Relaxed structures from a DFT study of TiCpCl adsorbed on Al-terminated Al3Ti(110)

They can include metastable forms and reference structures, such as a clean host or a free molecule. Learned potentials proposed many of the starting structures, and made any amorphous part.

A slab (Al66C5ClH5Ti19), relaxed in rev-vdW-DF2 with the first 48 atoms held:
96
Lattice="10.842 0 0 -2.7105 12.9145 0 0 0 25" pbc="T T F"
Al 1.355 2.152 6
Al 4.066 2.152 6
Al 6.776 2.152 6
Al 9.487 2.152 6
Al -1.355 6.457 6
Al 1.355 6.457 6
Al 4.066 6.457 6
Al 6.776 6.457 6
Al -1.355 10.762 6
Al 1.355 10.762 6
Al 4.066 10.762 6
Al 6.776 10.762 6
Al 0 0 7.355
Ti 2.711 0 7.355
Al 5.421 0 7.355
Ti 8.132 0 7.355
Ti 0 4.305 7.355
Al 2.71 4.305 7.355
Ti 5.421 4.305 7.355
Al 8.132 4.305 7.355
Al 0 8.61 7.355
Ti 2.711 8.61 7.355
Al 5.421 8.61 7.355
Ti 8.131 8.61 7.355
Al 1.355 2.152 8.71
Al 4.066 2.152 8.71
Al 6.776 2.152 8.71
Al 9.487 2.152 8.71
Al -1.355 6.457 8.71
Al 1.355 6.457 8.71
Al 4.066 6.457 8.71
Al 6.776 6.457 8.71
Al -1.355 10.762 8.71
Al 1.355 10.762 8.71
Al 4.066 10.762 8.71
Al 6.776 10.762 8.71
Ti 0 0 10.066
Al 2.711 0 10.066
Ti 5.421 0 10.066
Al 8.132 0 10.066
Al 0 4.305 10.066
Ti 2.71 4.305 10.066
Al 5.421 4.305 10.066
Ti 8.132 4.305 10.066
Ti 0 8.61 10.066
Al 2.711 8.61 10.066
Ti 5.421 8.61 10.066
Al 8.131 8.61 10.066
Al 6.771 2.142 11.403
Al 1.358 2.153 11.387
Al 4.07 2.155 11.368
Al 9.486 2.151 11.444
Al -1.355 6.46 11.37
Al 4.066 6.462 11.401
Al 6.771 6.46 11.381
Al -1.354 10.764 11.414
Al 1.356 10.759 11.41
Al 4.067 10.761 11.411
Al 6.778 10.765 11.41
Al 1.351 6.462 11.454
Ti 2.716 0.023 12.779
Ti 8.135 0.009 12.791
Ti -0.01 4.306 12.76
Ti 5.422 4.304 12.777
Ti 2.714 8.597 12.796
Ti 8.136 8.595 12.782
Al 2.715 4.299 12.917
Al 8.113 4.289 12.919
Al 0.001 0.033 13.002
Al 0.011 8.583 12.996
Al 5.422 8.628 12.952
Al 2.719 12.892 12.951
Al 4.113 2.144 13.997
Al 9.487 6.431 14.01
Al 6.758 6.467 14.007
Al 6.783 2.141 14.057
Al 1.379 2.16 14.11
Al 4.079 6.455 14.059
Al -1.349 10.768 14.067
Al 1.351 10.767 14.065
Al 4.07 10.763 14.07
Al 6.788 10.763 14.064
Al 9.469 2.18 14.152
Al 1.393 6.438 14.178
Ti -0.01 4.353 15.558
Cl 1.722 2.822 16.348
H 7.813 4.531 16.307
H 9.011 6.962 16.256
C 9.458 6.031 16.613
C 8.776 4.783 16.75
C -0.15 5.95 17.334
C 9.581 3.935 17.537
H 0.565 6.756 17.465
H 9.354 2.905 17.801
C -0.087 4.66 17.906
H 0.727 4.275 18.512

A slab (Al66C5ClH5Ti19), relaxed in rev-vdW-DF2 with the first 48 atoms held:
96
Lattice="10.842 0 0 -2.7105 12.9145 0 0 0 25" pbc="T T F"
Al 1.355 2.152 6
Al 4.066 2.152 6
Al 6.776 2.152 6
Al 9.487 2.152 6
Al -1.355 6.457 6
Al 1.355 6.457 6
Al 4.066 6.457 6
Al 6.776 6.457 6
Al -1.355 10.762 6
Al 1.355 10.762 6
Al 4.066 10.762 6
Al 6.776 10.762 6
Al 0 0 7.355
Ti 2.711 0 7.355
Al 5.421 0 7.355
Ti 8.132 0 7.355
Ti 0 4.305 7.355
Al 2.71 4.305 7.355
Ti 5.421 4.305 7.355
Al 8.132 4.305 7.355
Al 0 8.61 7.355
Ti 2.711 8.61 7.355
Al 5.421 8.61 7.355
Ti 8.131 8.61 7.355
Al 1.355 2.152 8.71
Al 4.066 2.152 8.71
Al 6.776 2.152 8.71
Al 9.487 2.152 8.71
Al -1.355 6.457 8.71
Al 1.355 6.457 8.71
Al 4.066 6.457 8.71
Al 6.776 6.457 8.71
Al -1.355 10.762 8.71
Al 1.355 10.762 8.71
Al 4.066 10.762 8.71
Al 6.776 10.762 8.71
Ti 0 0 10.066
Al 2.711 0 10.066
Ti 5.421 0 10.066
Al 8.132 0 10.066
Al 0 4.305 10.066
Ti 2.71 4.305 10.066
Al 5.421 4.305 10.066
Ti 8.132 4.305 10.066
Ti 0 8.61 10.066
Al 2.711 8.61 10.066
Ti 5.421 8.61 10.066
Al 8.131 8.61 10.066
Al 9.491 2.149 11.409
Al 1.357 2.152 11.405
Al 4.063 2.154 11.413
Al 6.776 2.153 11.414
Al 9.485 6.449 11.386
Al 1.363 6.45 11.45
Al 4.067 6.456 11.394
Al 6.773 6.456 11.386
Al -1.367 10.772 11.444
Al 1.359 10.775 11.396
Al 4.072 10.763 11.367
Al 6.772 10.763 11.392
Ti 2.708 -0.001 12.768
Ti 8.135 0 12.773
Ti 0 4.296 12.763
Ti 5.421 4.302 12.783
Al 0.016 8.643 12.814
Ti 2.717 8.619 12.774
Ti 8.139 8.602 12.779
Al 5.429 8.602 12.946
Al 5.418 0.012 12.974
Al 2.699 4.319 12.991
Al 8.139 4.294 12.98
Al -2.702 12.903 12.981
Al 6.774 6.449 14.01
Al -1.318 6.484 14.021
Al 4.074 6.454 14.039
Al 4.097 10.766 13.985
Al 6.779 10.773 14.032
Al 1.357 2.148 14.055
Al 4.062 2.147 14.068
Al 6.777 2.155 14.073
Al 9.488 2.151 14.065
Al -1.353 10.709 14.146
Al 1.344 10.786 14.119
Al 1.352 6.504 14.154
Ti -0.014 8.545 15.577
H 8.966 6.013 16.299
Cl 1.592 10.274 16.378
H 7.882 8.486 16.527
C -1.371 6.909 16.667
C 8.855 8.176 16.899
H 0.601 6.075 17.349
C -0.089 6.914 17.302
C -1.093 8.958 17.658
C 0.071 8.176 17.916
H -1.248 9.99 17.962
H 0.949 8.509 18.461

A slab (Al66C5ClH5Ti19), relaxed in rev-vdW-DF2 with the first 48 atoms held:
96
Lattice="10.842 0 0 -2.7105 12.9145 0 0 0 25" pbc="T T F"
Al 1.355 2.152 6
Al 4.066 2.152 6
Al 6.776 2.152 6
Al 9.487 2.152 6
Al -1.355 6.457 6
Al 1.355 6.457 6
Al 4.066 6.457 6
Al 6.776 6.457 6
Al -1.355 10.762 6
Al 1.355 10.762 6
Al 4.066 10.762 6
Al 6.776 10.762 6
Al 0 0 7.355
Ti 2.711 0 7.355
Al 5.421 0 7.355
Ti 8.132 0 7.355
Ti 0 4.305 7.355
Al 2.71 4.305 7.355
Ti 5.421 4.305 7.355
Al 8.132 4.305 7.355
Al 0 8.61 7.355
Ti 2.711 8.61 7.355
Al 5.421 8.61 7.355
Ti 8.131 8.61 7.355
Al 1.355 2.152 8.71
Al 4.066 2.152 8.71
Al 6.776 2.152 8.71
Al 9.487 2.152 8.71
Al -1.355 6.457 8.71
Al 1.355 6.457 8.71
Al 4.066 6.457 8.71
Al 6.776 6.457 8.71
Al -1.355 10.762 8.71
Al 1.355 10.762 8.71
Al 4.066 10.762 8.71
Al 6.776 10.762 8.71
Ti 0 0 10.066
Al 2.711 0 10.066
Ti 5.421 0 10.066
Al 8.132 0 10.066
Al 0 4.305 10.066
Ti 2.71 4.305 10.066
Al 5.421 4.305 10.066
Ti 8.132 4.305 10.066
Ti 0 8.61 10.066
Al 2.711 8.61 10.066
Ti 5.421 8.61 10.066
Al 8.131 8.61 10.066
Al 1.356 2.153 11.409
Al 4.066 2.15 11.409
Al 6.777 2.154 11.412
Al 9.487 2.155 11.41
Al 1.359 6.444 11.396
Al 9.475 6.445 11.445
Al 4.072 6.456 11.365
Al 6.771 6.458 11.393
Al -1.358 10.77 11.385
Al 4.069 10.762 11.396
Al 6.774 10.764 11.384
Al 1.362 10.769 11.452
Ti 2.71 0.011 12.766
Ti 8.13 -0.001 12.781
Ti -0.003 4.304 12.771
Ti 5.424 4.306 12.772
Al 0.015 8.576 12.813
Ti 2.717 8.597 12.772
Ti 8.138 8.62 12.778
Al 5.428 8.616 12.944
Al 0.004 0.012 12.98
Al 2.709 4.295 12.973
Al 8.139 4.312 12.983
Al 2.699 12.898 12.993
Al 6.783 6.445 14.031
Al 4.099 6.452 13.984
Al -1.318 10.734 14.021
Al 4.069 10.764 14.04
Al 6.771 10.77 14.008
Al 4.074 2.138 14.065
Al 1.353 2.156 14.068
Al 6.776 2.152 14.065
Al 9.48 2.167 14.065
Al 1.342 6.434 14.119
Al -1.354 6.511 14.147
Al 1.351 10.713 14.156
Ti -0.015 8.672 15.576
H -1.913 11.178 16.296
Cl 1.599 6.95 16.377
H 7.886 8.69 16.541
C -1.391 10.292 16.664
C 8.856 9.016 16.905
C -0.106 10.31 17.294
H 0.569 11.16 17.334
C -1.078 8.253 17.666
C 0.076 9.054 17.913
H -1.215 7.22 17.975
H 0.962 8.737 18.455

A slab (Al66C5ClH5Ti19), relaxed in rev-vdW-DF2 with the first 48 atoms held:
96
Lattice="10.842 0 0 -2.7105 12.9145 0 0 0 25" pbc="T T F"
Al 1.355 2.152 6
Al 4.066 2.152 6
Al 6.776 2.152 6
Al 9.487 2.152 6
Al -1.355 6.457 6
Al 1.355 6.457 6
Al 4.066 6.457 6
Al 6.776 6.457 6
Al -1.355 10.762 6
Al 1.355 10.762 6
Al 4.066 10.762 6
Al 6.776 10.762 6
Al 0 0 7.355
Ti 2.711 0 7.355
Al 5.421 0 7.355
Ti 8.132 0 7.355
Ti 0 4.305 7.355
Al 2.71 4.305 7.355
Ti 5.421 4.305 7.355
Al 8.132 4.305 7.355
Al 0 8.61 7.355
Ti 2.711 8.61 7.355
Al 5.421 8.61 7.355
Ti 8.131 8.61 7.355
Al 1.355 2.152 8.71
Al 4.066 2.152 8.71
Al 6.776 2.152 8.71
Al 9.487 2.152 8.71
Al -1.355 6.457 8.71
Al 1.355 6.457 8.71
Al 4.066 6.457 8.71
Al 6.776 6.457 8.71
Al -1.355 10.762 8.71
Al 1.355 10.762 8.71
Al 4.066 10.762 8.71
Al 6.776 10.762 8.71
Ti 0 0 10.066
Al 2.711 0 10.066
Ti 5.421 0 10.066
Al 8.132 0 10.066
Al 0 4.305 10.066
Ti 2.71 4.305 10.066
Al 5.421 4.305 10.066
Ti 8.132 4.305 10.066
Ti 0 8.61 10.066
Al 2.711 8.61 10.066
Ti 5.421 8.61 10.066
Al 8.131 8.61 10.066
Al 4.071 2.142 11.401
Al 1.356 2.151 11.443
Al 6.773 2.155 11.368
Al 9.485 2.153 11.388
Al 1.355 6.459 11.371
Al 4.071 6.461 11.382
Al 6.776 6.462 11.399
Al -1.356 10.761 11.409
Al 1.35 10.756 11.411
Al 4.064 10.762 11.411
Al 6.778 10.768 11.412
Al -1.352 6.462 11.453
Ti 2.707 0.008 12.79
Ti 8.126 0.025 12.78
Ti 0.01 4.307 12.758
Ti 5.421 4.303 12.776
Ti 2.706 8.589 12.782
Ti 8.128 8.6 12.792
Al 2.729 4.291 12.918
Al 8.128 4.299 12.918
Al 0 0.035 13.003
Al -0.012 8.581 12.994
Al 5.421 8.629 12.954
Al 2.7 12.89 12.951
Al 6.728 2.145 13.998
Al 1.354 6.429 14.013
Al 4.086 6.464 14.008
Al 4.059 2.141 14.055
Al 9.463 2.16 14.111
Al 6.763 6.457 14.057
Al -1.362 10.765 14.061
Al 1.349 10.753 14.067
Al 4.063 10.763 14.068
Al 6.771 10.777 14.067
Al 1.371 2.184 14.15
Al 9.447 6.443 14.178
Ti -0.006 4.364 15.556
H 1.888 6.925 16.239
Cl 9.12 2.814 16.35
H 2.999 4.458 16.363
C 1.397 6.017 16.598
C 2.036 4.75 16.78
C 0.148 5.995 17.298
H -0.539 6.83 17.4
C 1.189 3.953 17.574
H 1.373 2.921 17.864
C 0.032 4.723 17.899
H -0.808 4.379 18.495
